Relaxed structures: amorphous Si51B25Al24 oxide

A learned potential made each cell by melting and quenching, and DFT then relaxed it at 0 K.

A cell of the glass, with its volume free (Al9B9O63Si18), relaxed in r2SCAN+rVV10:
99
Lattice="10.9428 0 0 0 10.9428 0 0 0 10.9428" pbc="T T T"
O 7.208 9.733 0.219
Si 8.38 10.841 0.244
O 3.054 5.864 0.319
O 10.896 7.799 0.278
O 3.999 3.716 0.439
O 9.931 10.456 0.401
O 0.367 5.019 0.72
O 5.122 8.026 0.686
O 4.145 0.595 0.798
Si 8.39 4.415 1.127
B 3.785 4.906 1.076
O 8.034 1.13 1.21
Si 6.282 8.935 1.315
O 8.645 5.927 1.48
B 0.184 7.82 1.616
O 9.635 3.447 1.802
O 7.012 3.887 1.774
Si 0.15 4.368 2.145
O 7.337 8.073 2.141
O 1.413 7.719 2.18
O 4.206 5.222 2.312
O 5.633 10.02 2.317
Si 4.212 10.832 2.275
O 1.425 3.414 2.438
O 9.994 7.947 2.428
Al 8.872 1.885 2.476
Si 8.589 7.153 2.534
O 3.025 9.839 2.675
B 6.797 3.498 3.068
O 1.506 1.203 3.171
O 4.489 1.112 3.361
O 10.673 5.267 3.368
O 9.873 0.993 3.49
B 1.663 2.534 3.465
B 4.825 4.894 3.503
Al 2.01 8.677 3.509
O 7.828 2.762 3.654
O 5.679 3.842 3.708
O 0.495 9.823 3.892
Si 0.329 0.484 4.034
O 8.263 6.743 4.045
B 4.884 0.658 4.598
O 4.614 5.665 4.588
B 10.595 8.829 4.569
O 0.565 7.821 4.728
O 1.844 2.941 4.763
Al 0.307 6.062 4.806
O 3.43 7.979 4.768
O 1.989 5.694 4.86
O 9.343 9.034 4.981
O 4.285 10.452 5.041
Al 7.87 8.052 5.128
O 6.204 8.589 5.128
O 5.849 1.273 5.324
Al 8.575 2.935 5.336
Si 3.338 6.342 5.306
O 10.286 3.121 5.549
Si 4.684 8.972 5.498
O 0.57 0.831 5.607
Si 0.744 2.438 5.878
O 7.939 4.446 5.856
O 8.094 1.437 6.026
O 10.232 5.896 6.17
B 6.829 1.086 6.273
Si 8.757 5.578 6.624
O 7.926 7.072 6.674
O 3.544 6.156 6.898
O 4.332 8.814 7.028
O 1.296 2.717 7.372
O 6.531 0.635 7.563
B 6.873 7.2 7.64
O 6.061 6.086 7.697
O 8.689 5.256 8.221
Si 4.515 5.99 8.161
O 6.709 8.337 8.302
O 7.949 2.681 8.489
Al 5.053 8.859 8.569
Si 7.304 1.243 8.857
Si 0.777 2.684 8.897
O 4.258 4.543 8.872
O 10.408 3.574 9.118
Si 8.83 3.911 9.051
O 0.224 9.281 9.06
O 4.322 7.245 9.209
O 1.163 6.637 9.277
O 8.56 0.354 9.52
O 0.562 1.228 9.477
O 3.803 1.88 9.478
O 4.646 10.213 9.514
O 1.924 3.695 9.711
Al 10.57 10.737 9.744
Si 3.601 3.421 9.825
Si 0.93 8.125 9.94
O 6.213 1.313 10.056
Si 4.695 0.687 10.221
Al 1.441 5.394 10.412
O 8.285 4.172 10.525
O 2.358 8.618 10.519
Al 3.66 7.573 10.864

A cell of the glass, with its volume free (Al9B9O65Si19), relaxed in r2SCAN+rVV10:
102
Lattice="11.189 0 0 0 11.189 0 0 0 11.189" pbc="T T T"
Al 3.415 7.604 0.222
O 10.783 3.05 0.286
O 8.859 4.662 0.535
O 1.712 1.543 0.738
O 1.898 4.203 0.794
O 6.033 4.266 0.803
Si 9.657 6.055 0.815
Si 4.666 10.243 0.79
O 4.46 2.467 0.917
Al 9.602 10.624 0.885
O 0.048 5.918 0.975
Al 9.298 2.797 1.138
Si 0.937 2.942 1.146
O 5.851 9.309 1.447
B 5.451 3.237 1.489
O 9.946 0.962 1.682
Al 5.444 7.686 1.775
O 3.728 7.207 1.938
O 3.779 10.95 1.913
O 8.975 6.825 2.065
O 9.375 9.419 2.053
Al 2.561 0.864 2.33
O 8.545 3.175 2.627
O 0.367 2.713 2.675
O 5.889 2.888 2.752
O 1.051 0.165 2.929
Si 11.019 1.177 2.983
Si 9.205 8.155 3.011
O 3.027 2.211 3.294
O 5.624 7.179 3.506
Si 7.263 3.111 3.569
Al 3.834 6.471 3.561
O 3.865 4.764 3.676
O 10.48 7.928 4.002
O 7.892 8.296 3.953
O 10.167 1.091 4.335
Si 3.398 3.354 4.333
O 7.587 1.869 4.607
O 7.206 4.426 4.567
Si 6.462 8.07 4.636
O 2.992 7.352 4.762
O 5.785 9.531 4.874
O 9.081 6.133 5.147
Si 9.11 1.906 5.229
O 0.461 5.826 5.225
O 9.536 3.474 5.33
O 2.089 3.692 5.258
Si 10.477 6.93 5.287
O 4.55 2.813 5.388
Si 8.494 4.704 5.517
O 5.198 0.604 6.097
Si 1.373 4.815 6.141
O 6.374 7.359 6.119
B 5.255 1.974 6.152
Si 6.124 10.475 6.162
O 7.702 10.786 6.152
Si 2.695 7.349 6.336
O 9.182 1.304 6.733
O 10.435 7.728 6.717
O 1.507 8.336 6.847
O 2.431 5.825 6.858
B 8.653 0.068 7.031
O 6.097 2.541 7.131
O 8.196 4.761 7.118
O 3.964 7.91 7.122
O 0.48 4.091 7.255
Si 5.517 7.985 7.398
B 0.275 8.322 7.419
O 5.892 9.564 7.514
O 9.083 10.557 8.079
B 8.534 4.175 8.268
Si 6.473 2.526 8.659
O 11.178 8.834 8.665
Si 0.136 3.696 8.778
O 9.671 3.782 8.822
O 5.684 7.151 8.782
O 7.384 1.259 9.13
O 7.363 3.895 9.085
O 0.702 2.27 9.179
B 0.204 9.789 9.638
Al 8.785 9.877 9.579
O 5.344 2.675 9.748
O 0.634 4.922 9.713
O 7.856 8.437 9.742
O 1.146 10.693 9.74
O 3.285 1.273 9.848
Al 1.618 1.124 10.094
B 5.969 6.864 10.053
B 8.241 7.243 10.191
O 7.228 6.228 10.316
B 7.856 1.196 10.422
O 9.466 6.944 10.644
O 10.306 9.823 10.59
Si 4.544 1.625 10.714
O 2.209 6.627 10.777
Al 7.355 4.289 10.906
O 8.316 11.148 10.851
O 5.367 0.245 11.055
Si 1.223 5.43 11.122
O 3.692 9.265 11.109
O 7.965 2.334 11.184
O 5.213 7.052 11.171

A cell of the glass, with its volume free (Al8B10O65Si19), relaxed in r2SCAN+rVV10:
102
Lattice="11.1646 0 0 0 11.1646 0 0 0 11.1646" pbc="T T T"
O 1.62 7.037 0.08
Si 6.398 10.392 0.234
Al 4.47 0.852 0.497
Si 0.536 8.144 0.536
O 0.959 1.331 0.703
O 4.131 6.455 0.675
O 6.694 7.037 0.689
O 1.241 9.61 0.763
O 7.806 10.65 0.949
O 9.354 1.817 1.142
O 5.042 10.462 1.059
O 11.018 4.344 1.204
O 4.48 2.117 1.643
Al 10.981 2.54 1.631
Si 5.427 6.623 1.64
Si 0.969 10.94 1.631
O 11.017 7.402 1.785
Al 8.996 0.211 1.956
O 10.64 10.928 2.16
Al 0.1 5.806 2.409
O 5.736 5.316 2.469
O 5.17 7.885 2.637
O 2.114 11.081 2.747
O 1.834 5.533 2.965
Si 4.697 1.99 3.247
O 0.261 2.591 3.256
O 8.377 0.655 3.505
O 8.32 4.414 3.471
O 5.332 0.549 3.571
Al 6.618 4.451 3.677
O 10.447 5.394 3.815
O 5.628 3.082 3.921
O 6.932 9.523 3.918
O 3.221 1.935 3.996
Si 5.907 8.321 4.003
Al 6.825 0.049 4.131
B 2.187 5.199 4.121
Si 2.445 0.532 4.244
B 9.347 4.749 4.329
O 6.784 7.003 4.466
Si 0.133 2.133 4.8
B 9.004 0.672 4.887
O 1.043 0.809 4.991
O 9.747 1.843 5.139
O 4.758 8.581 5.133
O 9.642 10.614 5.173
O 3.243 10.688 5.207
O 2.549 4.908 5.31
O 6.513 4.973 5.53
B 6.659 6.366 5.637
O 7.621 0.718 5.654
O 9.338 4.474 5.652
O 0.716 3.213 5.858
Si 4.31 9.839 6.049
O 10.291 8.384 6.412
O 5.639 10.687 6.451
Si 1.441 4.457 6.554
Si 9.711 9.847 6.585
B 6.498 4.188 6.782
O 0.528 5.715 6.761
O 6.562 6.962 6.846
O 7.337 3.21 6.994
Al 9.089 3.467 7.023
Si 7.102 11.08 7
O 8.171 9.891 7.23
Al 0.132 7.301 7.266
O 4.016 6.799 7.538
O 3.703 9.392 7.467
O 5.617 4.697 7.714
O 10.62 10.67 7.672
O 9.94 2.111 7.784
O 2.182 4 7.925
Si 5.503 6.307 7.914
O 1.58 7.941 7.905
Si 3.134 8.048 8.151
O 6.987 0.797 8.347
O 9.321 4.665 8.34
Si 10.609 0.869 8.516
O 10.187 6.928 8.684
O 0.948 1.113 9.105
B 9.869 5.572 9.06
B 2.363 4.223 9.277
O 6.014 6.759 9.364
B 6.897 1.27 9.594
O 2.907 5.38 9.735
O 3.487 7.984 9.743
B 9.75 7.74 9.795
O 9.745 0.631 9.927
O 8.442 7.626 10.02
O 7.708 2.254 10.125
O 1.989 3.265 10.213
Si 1.8 1.649 10.35
O 6.455 9.207 10.311
O 10.258 5.5 10.421
Si 6.882 7.649 10.388
O 6.014 0.676 10.506
O 10.29 3.146 10.511
O 10.624 8.456 10.509
O 3.167 0.888 10.552
Si 9.194 1.95 10.655
Si 3.08 6.71 10.665
B 10.508 4.373 11.08

A cell of the glass, with its volume free (Al9B9O63Si18), relaxed in r2SCAN+rVV10:
99
Lattice="11.1515 0 0 0 11.1515 0 0 0 11.1515" pbc="T T T"
O 8.851 0.494 0.069
B 5.479 6.596 0.222
B 2.715 2.281 0.262
Al 4.345 0.115 0.418
O 6.043 5.319 0.407
Si 7.45 4.557 0.511
O 2.589 3.595 0.559
O 10.947 1.271 0.93
O 3.312 1.384 1.013
O 4.292 9.68 1
O 1.328 5.77 1.264
O 7.268 9.973 1.272
O 5.041 7.186 1.385
O 5.062 2.97 2.104
O 7.925 4.531 2.08
Si 4.476 8.532 2.083
O 5.563 0.597 2.203
Si 10.741 0.926 2.537
B 5.794 1.924 2.581
Si 6.49 10.399 2.644
O 9.268 1.544 2.817
O 3.299 4.997 2.763
Si 1.731 5.38 2.78
O 3.151 8.244 2.939
O 10.846 10.548 2.895
O 5.625 9.145 3.129
O 0.851 4.069 3.207
Si 4.542 4.1 3.173
O 6.81 2.211 3.443
O 7.806 6.716 3.45
O 0.646 1.739 3.495
O 5.743 5.108 3.531
Si 7.344 5.097 3.492
B 8.859 7.409 3.578
O 9.882 8.092 3.65
O 1.425 6.53 3.834
O 7.537 10.918 3.754
Si 8.102 1.295 3.892
B 0.993 2.953 3.927
Si 2.295 7.857 4.272
Al 10.807 9.521 4.296
O 4.125 3.195 4.444
O 1.228 8.96 4.709
O 7.912 4.555 4.874
O 1.622 3.048 5.246
O 8.543 1.86 5.312
O 3.264 0.854 5.447
O 3.34 7.362 5.411
Si 3.225 2.424 5.52
O 9.691 10.089 5.49
Al 7.87 3.287 6.02
O 10.628 4.673 6.275
O 7.423 11.107 6.683
O 6.36 2.71 6.839
Al 0.938 3.867 6.753
Si 3.895 7.979 6.825
O 3.652 9.526 6.779
Si 8.948 10.455 6.848
Al 3.539 0.032 6.99
O 3.516 2.997 6.977
O 5.405 7.523 7.182
B 9.798 4.663 7.326
Si 6.555 1.075 7.429
O 8.935 3.484 7.463
O 5.068 0.65 7.63
O 9.767 0.382 7.694
O 1.85 4.9 7.736
O 8.744 9.085 7.74
O 0.253 2.692 7.9
Al 4.907 3.425 7.89
O 2.986 7.289 8.027
O 2.305 0.606 8.116
Al 9.74 1.99 8.168
O 4.464 5.137 8.264
O 9.729 5.595 8.302
O 7.137 5.567 8.49
Si 2.909 5.77 8.515
Al 5.671 6.497 8.543
O 7.439 1.542 8.808
B 8.326 8.819 8.997
Si 8.477 5.997 9.269
B 2.741 0.722 9.362
O 5.215 2.787 9.486
Al 0.66 2.751 9.595
O 8.494 7.593 9.566
O 7.698 9.797 9.758
O 10.242 1.915 9.936
O 3.68 0.029 9.97
O 2.116 1.87 10.133
Si 6.511 2.09 10.076
O 2.673 5.732 10.121
O 5.409 7.13 10.146
O 0.492 4.256 10.364
O 8.575 5.263 10.726
O 6.209 0.613 10.849
Si 7.548 10.726 11.032
B 9.991 1.211 11.104
O 7.312 3.005 11.134
Si 1.744 4.883 11.129
